Relaxed structures: I4/mcm W5Si3(101) on P21 Te2O5(001)

1 cell of W5Si3(101) on 2 of Te2O5(001), with [11-1] along [1-10]; the film is strained by −0.4% and −2.4% in the plane and +1.4% along its normal. The learned potential PET-MAD placed the film on the substrate, for up to three pairs of terminations. DFT then relaxed up to 6 Å on each side of the interface, with the rest of the substrate held and the rest of the film rigid, and the same atoms of each slab alone.

The interface (60 O, 18 Si, 24 Te and 30 W atoms), relaxed in r2SCAN+rVV10:
132
Lattice="4.6808 5.3706 0 -4.6808 5.3706 0 0 0 50.4" pbc="T T F"
O -2.918 6.211 7.12
O 1.762 6.211 7.12
Te 0.272 1.297 8.005
Te 0.272 6.667 8.005
O 0.951 2.681 9.233
O 0.951 8.052 9.233
O -4.258 5.297 9.387
O 0.422 5.297 9.387
O -1.611 3.908 10.241
O 3.069 3.908 10.241
O -1.682 6.608 10.204
O 2.999 6.608 10.204
Te 1.829 2.623 10.917
Te 1.829 7.994 10.917
Te -0.529 5.284 11.065
Te 4.152 5.284 11.065
O 0.733 3.983 11.736
O 0.733 9.354 11.736
O 0.676 1.296 11.761
O 0.676 6.667 11.761
O -1.886 2.541 12.577
O -1.886 7.911 12.577
O -1.356 5.239 12.758
O 3.325 5.239 12.758
Te -2.331 6.62 13.938
Te 2.349 6.62 13.938
O -0.688 1.565 14.774
O -0.688 6.936 14.774
O 1.652 2.97 14.871
O 1.652 8.341 14.871
Te 0.009 3.286 15.707
Te 0.009 8.656 15.707
O -3.696 4.667 16.887
O 0.985 4.667 16.887
O 0.438 2.013 17.07
O 0.438 7.383 17.07
O -1.616 3.296 17.871
O -1.63 5.987 17.909
O 3.051 5.987 17.909
O -1.616 8.667 17.871
Te -2.845 4.66 18.54
Te 1.836 4.66 18.54
Te -0.505 1.944 18.733
Te -0.505 7.315 18.733
O 0.724 3.308 19.401
O -3.97 5.987 19.363
O 0.71 5.987 19.363
O 0.724 8.679 19.401
O -1.902 4.591 20.202
O 2.779 4.591 20.202
O -1.356 1.937 20.385
O -1.356 7.308 20.385
Te -2.331 3.318 21.565
Te 2.349 3.318 21.565
O -0.688 3.634 22.401
O -0.688 9.004 22.401
O -3.029 5.039 22.498
O 1.652 5.039 22.498
Te 0.009 5.354 23.335
Te 0.009 10.725 23.335
O 0.964 1.4 24.509
O 1.008 6.753 24.493
O 0.367 4.079 24.697
O 0.335 9.509 24.779
O -1.874 8.327 25.517
O -1.872 2.99 25.583
O -1.534 5.621 25.569
O 3.19 5.655 25.588
Te 1.789 6.832 26.195
Te -2.897 6.889 26.166
Te -0.559 4.133 26.365
Te -0.646 9.489 26.466
O 0.454 7.99 26.948
O 0.44 2.637 27.001
O -3.795 5.338 27.047
O 0.791 5.329 26.982
O -2.084 6.864 27.939
O 2.595 6.951 27.927
O -1.367 4.22 28.136
O 3.348 4.207 28.111
Te -2.717 5.316 28.949
Te 1.266 6.666 29.439
O -1.342 6.075 30.305
O -0.454 0.773 30.376
W 1.538 8.55 31.246
Si -0.961 2.003 31.397
Si 1.88 3.896 31.522
W -0.991 7.519 31.607
W -0.599 4.49 31.8
W 4.187 4.907 31.951
Si -2.827 5.389 32.407
W 1.467 6.226 32.532
W 0.883 2.177 33.28
Si 0.443 8.33 33.685
W -1.15 6.412 33.922
W -1.84 3.421 33.98
Si 3.502 6.375 33.951
W 2.826 3.9 34.15
Si 0.42 4.42 34.313
W -3.761 5.172 34.819
W 1.437 6.464 35.497
Si -2.719 7.25 35.829
W -0.429 2.333 36.148
W -1.15 5.254 36.207
Si 3.52 5.264 36.226
W -0.456 8.161 36.366
Si -2.727 3.284 36.613
W 1.439 4.051 37.014
W -3.743 5.356 37.691
Si 0.42 6.123 38.091
W 2.831 6.596 38.342
Si 3.524 4.134 38.44
W -1.146 4.14 38.473
W -1.852 7.048 38.574
Si 0.425 2.152 38.848
W 0.951 8.315 39.238
W 1.427 4.225 39.879
Si -2.726 5.024 40.294
W 4.241 5.497 40.489
Si -1.164 8.364 40.621
W -1.129 3.03 40.724
W -0.462 5.95 40.829
Si 1.94 6.452 40.906
W 1.432 1.827 41.491
W 0.864 8.522 42.098
W 2.816 4.425 42.507
Si 0.406 3.745 42.787
W -1.797 4.91 42.812
W -1.366 1.82 42.929
Si -4.268 5.436 43.139
Si -1.274 7.39 43.162
W 0.928 6.176 43.306

The strained slab of I4/mcm W5Si3(101) alone (18 Si and 30 W atoms), relaxed in r2SCAN+rVV10:
48
Lattice="4.6808 5.3706 0 -4.6808 5.3706 0 0 0 25.6" pbc="T T F"
Si -2.94 5.983 6.889
W 1.327 8.852 6.86
Si -1.214 2.206 6.976
Si 1.717 4.126 7.003
W -1.156 7.758 7.13
W -0.793 4.712 7.337
W 4.059 5.177 7.559
W 1.33 6.442 7.993
W 0.773 2.28 8.709
Si 0.24 8.49 9.143
W -1.404 6.508 9.316
W -2.034 3.582 9.392
Si 3.358 6.551 9.493
W 2.655 4.066 9.629
Si 0.244 4.546 9.784
W -3.878 5.303 10.287
W 1.25 6.603 10.927
Si -2.893 7.415 11.26
W -0.599 2.487 11.611
W -1.315 5.42 11.645
Si 3.365 5.407 11.683
W -0.625 8.287 11.815
Si -2.894 3.435 12.061
W 1.272 4.202 12.462
W -3.91 5.507 13.139
Si 0.253 6.274 13.539
W 2.664 6.747 13.79
W -1.313 4.291 13.921
Si 3.357 4.285 13.888
W -2.019 7.199 14.022
Si 0.258 2.304 14.296
W 0.784 8.466 14.686
W 1.26 4.376 15.327
Si -2.893 5.175 15.742
W 4.074 5.648 15.937
Si -1.331 8.515 16.069
W -1.296 3.182 16.172
W -0.629 6.101 16.278
Si 1.773 6.603 16.354
W 1.265 1.978 16.939
W 0.697 8.674 17.546
W 2.649 4.576 17.955
Si 0.239 3.897 18.235
W -1.964 5.061 18.261
W -1.533 1.971 18.377
Si -4.435 5.587 18.587
Si -1.441 7.541 18.61
W 0.761 6.327 18.754

The strained slab of I4/mcm W5Si3(101) alone (18 Si and 30 W atoms), relaxed in r2SCAN+rVV10:
48
Lattice="4.6808 5.3706 0 -4.6808 5.3706 0 0 0 25.6" pbc="T T F"
W -0.5 0.8 6.515
Si 3.045 4.054 7.016
W -0.913 5.142 7.133
Si -1.687 2.79 7.311
Si -2.944 6.452 7.298
W 1.585 6.057 7.501
W 0.873 9.372 7.658
W 0.757 3.331 7.875
W -0.947 7.496 8.439
W -0.532 0.902 9.022
Si 0.054 5.41 9.505
W -2.373 4.971 9.698
W 1.683 7.399 9.71
Si 1.625 2.021 9.823
W 2.318 4.482 9.98
Si 0.051 9.381 10.176
W -0.49 3.243 10.636
W -0.94 7.325 11.331
Si 3.194 6.523 11.646
W -3.759 6.06 11.927
Si 1.633 3.142 12.036
W 1.632 8.514 12.036
W 0.935 5.595 12.158
Si -1.473 5.12 12.407
W 3.723 4.354 12.808
W -0.457 3.049 13.485
Si 0.061 7.652 13.886
W -3.043 4.264 14.248
Si 1.636 4.266 14.242
W -2.351 7.179 14.156
W 2.331 6.719 14.372
Si 0.044 0.866 14.609
W -0.471 5.45 15.037
W -0.955 9.533 15.7
Si -1.474 3.366 16.091
W 0.913 2.926 16.297
Si 1.65 5.422 16.441
W -3.11 5.39 16.47
W 0.94 7.828 16.557
Si -1.458 7.324 16.84
W -0.943 1.192 17.336
W -0.44 5.186 17.831
W 2.229 3.953 18.314
Si 0.01 9.809 18.4
W -2.355 3.526 18.571
W -2.982 6.493 18.652
Si 1.565 6.473 18.805
Si 0.033 2.955 19.018

The interface (60 O, 18 Si, 24 Te and 30 W atoms), relaxed in r2SCAN+rVV10:
132
Lattice="4.6808 5.3706 0 -4.6808 5.3706 0 0 0 50.4" pbc="T T F"
O -2.918 6.211 6.715
O 1.762 6.211 6.715
Te 0.272 1.297 7.6
Te 0.272 6.667 7.6
O 0.951 2.681 8.828
O 0.951 8.052 8.828
O -4.258 5.297 8.982
O 0.422 5.297 8.982
O -1.611 3.908 9.836
O 3.069 3.908 9.836
O -1.682 6.608 9.8
O 2.999 6.608 9.8
Te 1.829 2.623 10.512
Te 1.829 7.994 10.512
Te -0.529 5.284 10.66
Te 4.152 5.284 10.66
O 0.733 3.983 11.331
O 0.733 9.354 11.331
O 0.676 1.296 11.356
O 0.676 6.667 11.356
O -1.886 2.541 12.172
O -1.886 7.911 12.172
O -1.356 5.239 12.353
O 3.325 5.239 12.353
Te -2.331 6.62 13.533
Te 2.349 6.62 13.533
O -0.688 1.565 14.369
O -0.688 6.936 14.369
O 1.652 2.97 14.466
O 1.652 8.341 14.466
Te 0.009 3.286 15.303
Te 0.009 8.656 15.303
O -3.696 4.667 16.482
O 0.985 4.667 16.482
O 0.438 2.013 16.665
O 0.438 7.383 16.665
O -1.616 3.296 17.466
O -1.63 5.987 17.504
O 3.051 5.987 17.504
O -1.616 8.667 17.466
Te -2.845 4.66 18.135
Te 1.836 4.66 18.135
Te -0.505 1.944 18.328
Te -0.505 7.315 18.328
O 0.724 3.308 18.997
O -3.97 5.987 18.959
O 0.71 5.987 18.959
O 0.724 8.679 18.997
O -1.902 4.591 19.797
O 2.779 4.591 19.797
O -1.356 1.937 19.98
O -1.356 7.308 19.98
Te -2.331 3.318 21.16
Te 2.349 3.318 21.16
O -0.688 3.634 21.996
O -0.688 9.004 21.996
O -3.029 5.039 22.094
O 1.652 5.039 22.094
Te 0.009 5.354 22.93
Te 0.009 10.725 22.93
O 0.927 1.41 24.111
O 0.928 6.755 24.152
O 0.406 4.086 24.297
O 0.39 9.498 24.344
O -1.678 5.429 25.115
O 3.028 5.46 25.138
O -1.71 8.133 25.123
O -1.726 2.766 25.153
Te -2.903 6.812 25.764
Te 1.761 6.777 25.838
Te -0.564 4.063 25.94
Te -0.591 9.452 26.01
O 0.614 2.728 26.618
O 0.599 5.423 26.634
O 0.62 8.112 26.641
O -3.967 5.431 26.67
O -1.979 6.776 27.486
O 2.69 6.783 27.524
O -1.459 4.037 27.638
O 3.21 4.1 27.64
Te -2.452 5.335 28.642
Te 2.267 5.489 28.988
O -0.953 5.724 29.725
O -0.019 9.551 29.959
W 3.977 5.784 31.209
Si 0.035 2.835 31.287
W -0.064 8.34 31.322
Si 1.627 6.574 31.352
W -0.671 5.402 31.668
Si -3.111 5.291 32.026
W 1.927 4.26 32.342
W -2.123 3.057 32.86
Si -1.737 7.402 32.937
W -0.114 9.457 33.576
W 0.532 1.75 33.665
Si -0.081 4.155 33.759
Si 2.972 6.137 33.88
W 0.552 6.654 33.865
W -2.196 5.436 34.466
W 2.019 4.151 35.197
Si 1.455 8.699 35.476
W -0.845 2.881 35.839
Si -0.113 5.322 35.926
W 4.549 5.316 35.853
W -0.806 7.786 36.037
Si 1.457 1.935 36.263
W 1.97 6.536 36.68
W -2.21 5.232 37.357
Si 2.988 4.464 37.758
W 0.578 3.991 38.008
W -0.118 1.072 38.131
Si -0.12 6.444 38.13
W 0.577 8.894 38.253
Si -1.689 3.048 38.485
W -2.218 7.64 38.884
W 1.984 6.357 39.543
Si -3.219 5.564 39.967
W -0.825 5.08 40.172
Si -0.113 7.572 40.32
W -0.143 2.203 40.388
W 3.897 4.631 40.506
Si 1.471 4.153 40.619
W -2.684 3.358 41.149
W -2.218 7.434 41.728
W 0.66 6.144 42.215
Si 3.124 6.675 42.374
W -4.019 5.587 42.528
W -0.105 3.444 42.636
Si -0.163 8.519 42.825
W 2.382 4.382 43.033
Si -1.548 5.5 43.209
W -2.524 3.306 43.673

The strained slab of I4/mcm W5Si3(101) alone (18 Si and 30 W atoms), relaxed in r2SCAN+rVV10:
48
Lattice="4.6808 5.3706 0 -4.6808 5.3706 0 0 0 25.6" pbc="T T F"
Si 1.394 7.352 6.533
Si -0.18 3.705 6.758
W -0.404 9.041 6.849
W -0.951 1.31 7.009
Si -3.292 5.82 7.096
W -0.831 6.302 7.23
W 1.769 5.08 7.719
W -2.365 3.727 8.323
Si -1.897 8.314 8.627
W 0.421 2.424 9.032
W -0.224 10.241 9.014
Si -0.274 4.822 9.114
W 0.398 7.347 9.252
Si 2.806 6.877 9.48
W -2.369 6.126 9.813
W 1.806 4.817 10.588
Si -3.393 4.023 10.944
W -1.029 3.535 11.218
W -0.29 0.606 11.3
Si -0.314 5.991 11.316
W -0.996 8.455 11.408
Si 1.273 2.607 11.685
W 1.786 7.189 12.088
W -2.394 5.884 12.764
Si 2.804 5.117 13.165
W 0.394 4.643 13.415
W -0.302 1.724 13.538
Si -0.304 7.096 13.538
W 0.393 9.546 13.661
Si -1.873 3.701 13.892
W 2.279 2.921 14.291
W 1.8 7.01 14.951
Si -3.403 6.216 15.375
W -1.009 5.732 15.579
Si -0.297 8.225 15.727
W -0.327 2.856 15.796
W 3.713 5.283 15.914
Si 1.286 4.805 16.026
W -2.868 4.011 16.556
W 2.279 2.716 17.136
W 0.476 6.797 17.622
Si 2.94 7.327 17.782
W 0.478 0.869 17.935
W -0.289 4.097 18.044
Si -0.347 9.171 18.233
W 2.198 5.035 18.44
Si -1.732 6.152 18.616
W -2.708 3.958 19.081
